Relaxed crystal structures

Ti2NbC (C2/m), relaxed in r2SCAN:
{"group": "C2/m", "cell": {"a": 5.129, "b": 3.058, "c": 7.514, "beta": 104.07}, "sites": [["Ti", "4i", 0.3917, 0, 0.663], ["Nb", "2a", 0, 0, 0], ["C", "2c", 0, 0, 0.5]]}

Tb2BC (C2/m), relaxed in r2SCAN:
{"group": "C2/m", "cell": {"a": 12.43, "b": 3.531, "c": 9.244, "beta": 130.39}, "sites": [["Tb", "4i", 0.0616, 0, 0.3607], ["Tb", "4i", 0.2973, 0, 0.8862], ["B", "4i", 0.4198, 0, 0.3908], ["C", "4i", 0.3732, 0, 0.1954]]}

ThB2C (R-3m), relaxed in r2SCAN:
{"group": "R-3m", "cell": {"a": 6.7, "c": 11.484}, "sites": [["Th", "3a", 0, 0, 0], ["Th", "6c", 0, 0, 0.3157], ["B", "18g", 0.2767, 0, 0.5], ["C", "9d", 0.5, 0, 0.5]]}

LuB2C (Pbam), relaxed in r2SCAN:
{"group": "Pbam", "cell": {"a": 6.664, "b": 6.769, "c": 3.576}, "sites": [["Lu", "4g", 0.1889, 0.193, 0], ["B", "4h", 0.0963, 0.9071, 0.5], ["B", "4h", 0.1531, 0.4674, 0.5], ["C", "4h", 0.041, 0.6782, 0.5]]}
